Relaxed structures: Fm-3m Ag(110) on C2/c Cu6Sn5(100)

6 cells of Ag(110) on 1 of Cu6Sn5(100), with [1-1-1] along [010]; the film is strained by +2.3% and −1.8% in the plane and +0.2% along its normal. The learned potential PET-MAD placed the film on the substrate, for up to three pairs of terminations. DFT then relaxed up to 6 Å on each side of the interface, with the rest of the substrate held and the rest of the film rigid, and the same atoms of each slab alone.

The interface (48 Ag, 36 Cu and 30 Sn atoms), relaxed in r2SCAN+rVV10:
114
Lattice="7.2367 0 0 0 9.8239 0 0 0 40.32" pbc="T T F"
Sn 6.291 4.274 6.879
Sn 0.934 9.192 6.875
Cu 0.19 1.898 7.185
Cu 7.044 6.812 7.181
Sn 2.65 2.724 7.834
Sn 4.585 7.64 7.835
Cu 3.293 0.071 8.12
Cu 3.943 4.985 8.118
Sn 5.764 0.724 8.891
Sn 1.47 5.638 8.884
Cu 1.169 0.83 9.249
Cu 0.103 3.275 9.217
Cu 6.066 5.744 9.248
Cu 7.133 8.185 9.217
Cu 3.475 1.439 10.229
Cu 3.76 6.348 10.229
Sn 4.862 3.676 10.293
Sn 2.376 8.586 10.291
Cu 0.068 4.696 11.249
Cu 7.169 9.605 11.251
Sn 1.151 2.243 11.466
Sn 6.087 7.153 11.466
Sn 4.742 0.231 12.229
Sn 2.495 5.144 12.229
Cu 3.591 2.709 12.448
Cu 3.646 7.621 12.448
Cu 7.058 1.012 13.443
Sn 6.066 3.627 13.374
Cu 0.179 5.924 13.443
Sn 1.171 8.539 13.374
Sn 2.182 1.638 14.541
Cu 4.794 1.638 14.541
Cu 3.618 4.094 14.541
Cu 2.443 6.55 14.541
Sn 5.054 6.55 14.541
Cu 3.618 9.006 14.541
Cu 7.058 2.265 15.639
Cu 0.179 7.176 15.639
Sn 1.171 4.561 15.708
Sn 6.066 9.473 15.708
Cu 3.591 0.567 16.635
Cu 3.646 5.479 16.635
Sn 4.742 3.045 16.854
Sn 2.495 7.957 16.854
Sn 1.116 1.049 17.604
Sn 6.081 5.984 17.608
Cu 7.196 3.562 17.826
Cu 0.073 8.428 17.9
Sn 2.422 4.48 18.695
Sn 4.826 9.301 18.716
Cu 3.425 1.786 18.781
Cu 3.783 6.743 18.852
Sn 5.837 2.434 19.86
Cu 1.199 2.523 19.858
Cu 7.23 4.962 19.921
Cu 7.127 0.004 19.996
Cu 6.049 7.288 19.96
Sn 1.442 7.38 20.078
Cu 3.592 3.15 20.816
Sn 2.409 0.41 20.932
Cu 3.836 7.937 21.046
Sn 4.771 5.404 21.528
Cu 0.112 1.631 22.021
Cu 7.233 6.337 22.049
Sn 1.558 3.966 22.101
Sn 5.167 0.18 22.219
Ag 0.452 8.849 22.934
Ag 2.411 6.507 23.116
Ag 4.482 2.731 23.336
Ag 5.008 7.569 23.473
Ag 2.225 1.162 23.599
Ag 6.664 4.343 23.645
Ag 7.031 1.865 24.8
Ag 2.125 3.68 24.908
Ag 4.467 5.256 24.91
Ag 0.044 6.814 24.851
Ag 4.695 0.295 24.975
Ag 2.402 8.519 24.982
Ag 4.655 2.797 26.276
Ag 7.154 9.29 26.26
Ag 2.26 1.169 26.388
Ag 7.036 4.412 26.404
Ag 2.264 6.075 26.379
Ag 4.761 7.663 26.36
Ag 7.076 1.939 27.743
Ag 4.707 0.332 27.785
Ag 2.267 3.607 27.791
Ag 4.675 5.235 27.803
Ag 7.116 6.886 27.78
Ag 2.293 8.522 27.815
Ag 2.279 1.148 29.235
Ag 4.691 2.786 29.235
Ag 7.103 4.423 29.235
Ag 2.279 6.06 29.235
Ag 4.691 7.698 29.235
Ag 7.103 9.335 29.235
Ag 4.696 0.332 30.66
Ag 7.108 1.969 30.66
Ag 2.283 3.606 30.66
Ag 4.696 5.244 30.66
Ag 7.108 6.881 30.66
Ag 2.283 8.518 30.66
Ag 2.282 1.15 32.158
Ag 4.694 2.788 32.158
Ag 7.106 4.425 32.158
Ag 2.282 6.062 32.158
Ag 4.694 7.699 32.158
Ag 7.106 9.337 32.158
Ag 4.692 0.332 33.483
Ag 7.105 1.969 33.483
Ag 2.28 3.606 33.483
Ag 4.692 5.244 33.483
Ag 7.105 6.881 33.483
Ag 2.28 8.518 33.483

The strained slab of Fm-3m Ag(110) alone (48 Ag atoms), relaxed in r2SCAN+rVV10:
48
Lattice="7.2367 0 0 0 9.8239 0 0 0 23.04" pbc="T T F"
Ag 2.291 1.173 6.549
Ag 4.703 2.807 6.546
Ag 7.113 4.449 6.548
Ag 2.292 6.085 6.548
Ag 4.71 7.719 6.547
Ag 7.119 9.36 6.549
Ag 4.704 0.351 7.872
Ag 7.116 1.992 7.872
Ag 2.291 3.628 7.872
Ag 4.702 5.263 7.875
Ag 7.121 6.904 7.875
Ag 2.298 8.54 7.874
Ag 2.292 1.171 9.375
Ag 4.706 2.806 9.373
Ag 7.117 4.448 9.374
Ag 2.293 6.082 9.375
Ag 4.707 7.718 9.375
Ag 7.118 9.361 9.374
Ag 4.705 0.352 10.795
Ag 7.116 1.99 10.797
Ag 2.293 3.625 10.794
Ag 4.704 5.261 10.796
Ag 7.117 6.902 10.796
Ag 2.292 8.538 10.796
Ag 2.292 1.169 12.246
Ag 4.704 2.807 12.246
Ag 7.117 4.444 12.246
Ag 2.292 6.081 12.246
Ag 4.704 7.719 12.246
Ag 7.117 9.356 12.246
Ag 4.709 0.353 13.671
Ag 7.122 1.99 13.671
Ag 2.297 3.627 13.671
Ag 4.709 5.265 13.671
Ag 7.122 6.902 13.671
Ag 2.297 8.539 13.671
Ag 2.295 1.171 15.169
Ag 4.707 2.808 15.169
Ag 7.12 4.446 15.169
Ag 2.295 6.083 15.169
Ag 4.707 7.72 15.169
Ag 7.12 9.358 15.169
Ag 4.706 0.353 16.494
Ag 7.118 1.99 16.494
Ag 2.294 3.627 16.494
Ag 4.706 5.265 16.494
Ag 7.118 6.902 16.494
Ag 2.294 8.539 16.494

The interface (48 Ag, 36 Cu and 30 Sn atoms), relaxed in r2SCAN+rVV10:
114
Lattice="7.2367 0 0 0 9.8239 0 0 0 40.32" pbc="T T F"
Sn 6.235 1.879 6.858
Sn 1.001 6.79 6.854
Cu 0.126 4.213 7.182
Cu 7.111 9.12 7.183
Sn 4.963 4.848 7.953
Sn 2.27 9.757 7.952
Cu 4.841 0.044 8.127
Cu 3.761 2.361 8.13
Cu 2.394 4.956 8.127
Cu 3.477 7.271 8.132
Sn 1.247 2.819 9.123
Sn 5.989 7.73 9.122
Cu 7.097 0.613 9.243
Cu 0.14 5.525 9.243
Cu 3.629 3.85 10.163
Cu 3.606 8.762 10.164
Sn 4.806 1.417 10.425
Sn 2.433 6.328 10.424
Sn 6.087 4.31 11.138
Sn 1.151 9.222 11.138
Cu 0.021 1.913 11.391
Cu 7.216 6.828 11.389
Sn 2.448 2.809 12.301
Sn 4.789 7.721 12.301
Cu 3.44 0.194 12.37
Cu 3.797 5.106 12.37
Cu 1.175 0.82 13.469
Sn 5.801 0.82 13.469
Cu 0 3.276 13.469
Sn 1.436 5.732 13.469
Cu 6.062 5.732 13.469
Cu 0 8.188 13.469
Cu 3.44 1.447 14.567
Sn 4.789 3.743 14.636
Cu 3.797 6.359 14.567
Sn 2.448 8.655 14.636
Cu 0.027 4.661 15.562
Cu 7.21 9.573 15.562
Sn 1.123 2.227 15.781
Sn 6.113 7.139 15.781
Sn 4.742 0.231 16.566
Sn 2.495 5.144 16.566
Cu 3.591 2.709 16.785
Cu 3.646 7.621 16.785
Cu 7.037 1.034 17.73
Sn 6.031 3.674 17.695
Sn 1.163 8.536 17.693
Cu 0.191 5.929 17.782
Sn 2.164 1.63 18.797
Cu 3.624 8.986 18.802
Cu 4.798 1.707 18.87
Cu 3.599 4.067 18.923
Cu 2.438 6.524 18.854
Sn 5.069 6.503 18.89
Cu 7.058 2.323 19.894
Sn 6.122 9.504 19.911
Cu 0.157 7.17 20.018
Sn 1.154 4.57 20.054
Cu 3.749 0.499 20.843
Cu 3.588 5.342 21.055
Sn 2.602 7.952 21.093
Sn 4.675 2.867 21.406
Sn 1.477 1.161 21.862
Cu 7.098 3.578 22.094
Cu 0.055 8.742 22.12
Sn 5.377 6.995 22.228
Ag 0.787 5.978 22.575
Ag 2.227 3.469 23.3
Ag 4.462 9.63 23.319
Ag 6.634 1.486 23.55
Ag 4.701 4.731 23.517
Ag 2.086 8.157 23.744
Ag 7.076 4.046 24.796
Ag 2.013 0.86 24.851
Ag 4.421 2.345 24.903
Ag 6.875 8.885 24.87
Ag 2.222 5.661 25
Ag 4.559 7.242 24.959
Ag 2.123 3.214 26.345
Ag 6.998 6.451 26.287
Ag 4.48 9.743 26.279
Ag 6.886 1.582 26.356
Ag 4.604 4.79 26.364
Ag 2.098 8.138 26.44
Ag 2.098 0.765 27.778
Ag 4.521 2.365 27.799
Ag 6.967 4.025 27.765
Ag 2.141 5.651 27.822
Ag 4.554 7.291 27.782
Ag 6.909 8.927 27.762
Ag 6.944 1.564 29.233
Ag 2.12 3.201 29.233
Ag 4.532 4.838 29.233
Ag 6.944 6.476 29.233
Ag 2.12 8.113 29.233
Ag 4.532 9.75 29.233
Ag 2.125 0.747 30.658
Ag 4.537 2.385 30.658
Ag 6.949 4.022 30.658
Ag 2.125 5.659 30.658
Ag 4.537 7.296 30.658
Ag 6.949 8.934 30.658
Ag 6.947 1.566 32.156
Ag 2.123 3.203 32.156
Ag 4.535 4.84 32.156
Ag 6.947 6.478 32.156
Ag 2.123 8.115 32.156
Ag 4.535 9.752 32.156
Ag 2.122 0.747 33.481
Ag 4.534 2.385 33.481
Ag 6.946 4.022 33.481
Ag 2.122 5.659 33.481
Ag 4.534 7.296 33.481
Ag 6.946 8.934 33.481

The slab of C2/c Cu6Sn5(100) alone (36 Cu and 30 Sn atoms), relaxed in r2SCAN+rVV10:
66
Lattice="7.2367 0 0 0 9.8239 0 0 0 28.8" pbc="T T F"
Sn 6.235 1.879 6.832
Sn 1.001 6.79 6.828
Cu 0.126 4.213 7.156
Cu 7.111 9.12 7.158
Sn 4.963 4.848 7.928
Sn 2.27 9.757 7.926
Cu 4.841 0.044 8.101
Cu 3.761 2.361 8.104
Cu 2.394 4.956 8.101
Cu 3.477 7.271 8.106
Sn 1.247 2.819 9.098
Sn 5.989 7.73 9.097
Cu 7.097 0.613 9.218
Cu 0.14 5.525 9.218
Cu 3.629 3.85 10.137
Cu 3.606 8.762 10.138
Sn 4.806 1.417 10.399
Sn 2.433 6.328 10.399
Sn 6.087 4.31 11.112
Sn 1.151 9.222 11.112
Cu 0.021 1.913 11.366
Cu 7.216 6.828 11.364
Cu 3.44 0.194 12.345
Sn 2.448 2.809 12.276
Cu 3.797 5.106 12.345
Sn 4.789 7.721 12.276
Cu 1.175 0.82 13.443
Sn 5.801 0.82 13.443
Cu 0 3.276 13.443
Sn 1.436 5.732 13.443
Cu 6.062 5.732 13.443
Cu 0 8.188 13.443
Cu 3.44 1.447 14.541
Cu 3.797 6.359 14.541
Sn 4.789 3.743 14.61
Sn 2.448 8.655 14.61
Cu 0.027 4.661 15.536
Cu 7.21 9.573 15.536
Sn 1.123 2.227 15.755
Sn 6.113 7.139 15.755
Sn 4.742 0.231 16.541
Sn 2.495 5.144 16.541
Cu 3.591 2.709 16.76
Cu 3.646 7.621 16.76
Cu 7.022 0.999 17.705
Sn 6.051 3.658 17.681
Cu 0.214 5.911 17.705
Sn 1.186 8.57 17.68
Cu 4.76 1.673 18.803
Cu 2.477 6.585 18.803
Sn 2.122 1.628 18.854
Cu 3.596 4.027 18.87
Sn 5.114 6.541 18.855
Cu 3.64 8.939 18.871
Cu 7.005 2.343 19.793
Cu 0.232 7.255 19.793
Sn 1.217 4.672 20.112
Sn 6.019 9.584 20.112
Cu 3.494 0.576 20.863
Cu 3.743 5.488 20.863
Sn 4.537 2.96 21.309
Sn 2.7 7.872 21.31
Cu 6.962 3.626 21.892
Cu 0.274 8.538 21.892
Sn 1.062 1.275 21.98
Sn 6.174 6.188 21.981

The interface (48 Ag, 36 Cu and 30 Sn atoms), relaxed in r2SCAN+rVV10:
114
Lattice="7.2367 0 0 0 9.8239 0 0 0 40.32" pbc="T T F"
Sn 4.704 1.165 6.884
Sn 2.517 6.07 6.888
Cu 3.947 3.731 6.955
Cu 3.28 8.64 6.955
Sn 6.374 4.41 7.597
Sn 0.853 9.327 7.597
Cu 7.101 1.897 7.961
Cu 0.128 6.81 7.959
Sn 2.405 2.675 8.704
Sn 4.831 7.585 8.7
Cu 3.351 0.115 9.032
Cu 3.882 5.029 9.033
Sn 5.718 0.816 9.949
Cu 1.111 0.79 10.045
Cu 0.048 3.306 9.996
Sn 1.518 5.736 9.951
Cu 6.124 5.702 10.046
Cu 7.185 8.218 9.995
Cu 3.395 1.439 11.153
Sn 4.825 3.691 11.158
Cu 3.841 6.352 11.151
Sn 2.413 8.604 11.158
Cu 0.027 4.661 12.097
Cu 7.21 9.573 12.097
Sn 1.123 2.227 12.316
Sn 6.113 7.139 12.316
Sn 4.742 0.231 13.102
Sn 2.495 5.144 13.102
Cu 3.591 2.709 13.321
Cu 3.646 7.621 13.321
Sn 6.066 3.627 14.247
Sn 1.171 8.539 14.247
Cu 7.058 1.012 14.316
Cu 0.179 5.924 14.316
Sn 2.182 1.638 15.414
Cu 4.794 1.638 15.414
Cu 3.618 4.094 15.414
Cu 2.443 6.55 15.414
Sn 5.054 6.55 15.414
Cu 3.618 9.006 15.414
Cu 7.058 2.265 16.513
Cu 0.179 7.176 16.513
Sn 1.171 4.561 16.581
Sn 6.066 9.473 16.581
Cu 3.602 0.604 17.452
Cu 3.623 5.495 17.457
Sn 4.765 3.1 17.709
Sn 2.462 8.012 17.678
Sn 1.145 1.061 18.518
Sn 6.091 5.963 18.502
Cu 7.186 3.51 18.748
Cu 0.082 8.43 18.744
Sn 4.939 9.452 19.511
Cu 3.448 1.85 19.607
Sn 2.271 4.611 19.591
Cu 3.765 6.764 19.562
Cu 1.267 2.554 20.841
Cu 6.018 7.379 20.807
Sn 5.906 2.263 20.879
Cu 7.053 4.867 20.892
Sn 1.342 7.321 20.984
Cu 7.231 9.73 20.959
Cu 3.667 3.448 21.395
Cu 3.755 8.257 21.424
Sn 2.567 0.581 21.942
Sn 4.373 5.84 22.145
Ag 5.63 3.765 23.227
Ag 5.295 9.269 23.23
Ag 0.183 1.307 23.306
Ag 0.211 5.994 23.308
Ag 2.701 2.798 23.626
Ag 2.572 7.623 23.606
Ag 5.124 6.816 24.805
Ag 0.251 8.549 24.823
Ag 2.701 0.275 24.885
Ag 5.131 1.756 24.938
Ag 2.747 5.209 24.9
Ag 0.411 3.601 24.999
Ag 5.167 4.342 26.223
Ag 0.302 6.078 26.25
Ag 0.327 1.109 26.309
Ag 5.128 9.209 26.304
Ag 2.769 2.737 26.387
Ag 2.705 7.657 26.366
Ag 5.148 6.785 27.726
Ag 2.743 0.281 27.76
Ag 5.161 1.904 27.769
Ag 0.316 3.577 27.797
Ag 2.732 5.195 27.759
Ag 0.3 8.478 27.767
Ag 0.323 1.096 29.206
Ag 2.736 2.734 29.206
Ag 5.148 4.371 29.206
Ag 0.323 6.008 29.206
Ag 2.736 7.646 29.206
Ag 5.148 9.283 29.206
Ag 2.74 0.28 30.631
Ag 5.153 1.917 30.631
Ag 0.328 3.554 30.631
Ag 2.74 5.192 30.631
Ag 5.153 6.829 30.631
Ag 0.328 8.466 30.631
Ag 0.326 1.098 32.13
Ag 2.739 2.735 32.13
Ag 5.151 4.373 32.13
Ag 0.326 6.01 32.13
Ag 2.739 7.647 32.13
Ag 5.151 9.285 32.13
Ag 2.737 0.28 33.454
Ag 5.149 1.917 33.454
Ag 0.325 3.554 33.454
Ag 2.737 5.192 33.454
Ag 5.149 6.829 33.454
Ag 0.325 8.466 33.454

The slab of C2/c Cu6Sn5(100) alone (36 Cu and 30 Sn atoms), relaxed in r2SCAN+rVV10:
66
Lattice="7.2367 0 0 0 9.8239 0 0 0 28.8" pbc="T T F"
Sn 4.704 1.165 6.829
Sn 2.517 6.07 6.832
Cu 3.947 3.731 6.899
Cu 3.28 8.64 6.9
Sn 6.374 4.41 7.542
Sn 0.853 9.327 7.541
Cu 7.101 1.897 7.905
Cu 0.128 6.81 7.903
Sn 2.405 2.675 8.649
Sn 4.831 7.585 8.644
Cu 3.351 0.115 8.976
Cu 3.882 5.029 8.977
Sn 5.718 0.816 9.894
Cu 0.048 3.306 9.94
Sn 1.518 5.736 9.895
Cu 7.185 8.218 9.94
Cu 1.111 0.79 9.989
Cu 6.124 5.702 9.991
Cu 3.395 1.439 11.098
Sn 4.825 3.691 11.103
Cu 3.841 6.352 11.095
Sn 2.413 8.604 11.102
Cu 0.027 4.661 12.042
Cu 7.21 9.573 12.042
Sn 1.123 2.227 12.261
Sn 6.113 7.139 12.261
Sn 4.742 0.231 13.046
Sn 2.495 5.144 13.046
Cu 3.591 2.709 13.265
Cu 3.646 7.621 13.265
Sn 6.066 3.627 14.192
Sn 1.171 8.539 14.192
Cu 7.058 1.012 14.26
Cu 0.179 5.924 14.26
Sn 2.182 1.638 15.359
Cu 4.794 1.638 15.359
Cu 3.618 4.094 15.359
Cu 2.443 6.55 15.359
Sn 5.054 6.55 15.359
Cu 3.618 9.006 15.359
Cu 7.058 2.265 16.457
Sn 1.171 4.561 16.526
Cu 0.179 7.176 16.457
Sn 6.066 9.473 16.526
Cu 3.653 0.542 17.426
Cu 3.584 5.454 17.425
Sn 4.772 3.07 17.677
Sn 2.465 7.982 17.677
Sn 1.182 1.033 18.381
Sn 6.055 5.945 18.381
Cu 7.212 3.48 18.678
Cu 0.025 8.391 18.678
Cu 3.487 1.856 19.547
Cu 3.749 6.768 19.547
Sn 2.368 4.522 19.66
Sn 4.868 9.434 19.66
Cu 0.139 0.066 20.678
Cu 1.231 2.39 20.69
Cu 7.097 4.979 20.678
Cu 6.006 7.302 20.69
Sn 5.899 2.444 20.968
Sn 1.338 7.356 20.968
Cu 3.517 3.178 21.612
Cu 3.72 8.09 21.612
Sn 2.688 0.632 21.954
Sn 4.548 5.544 21.954
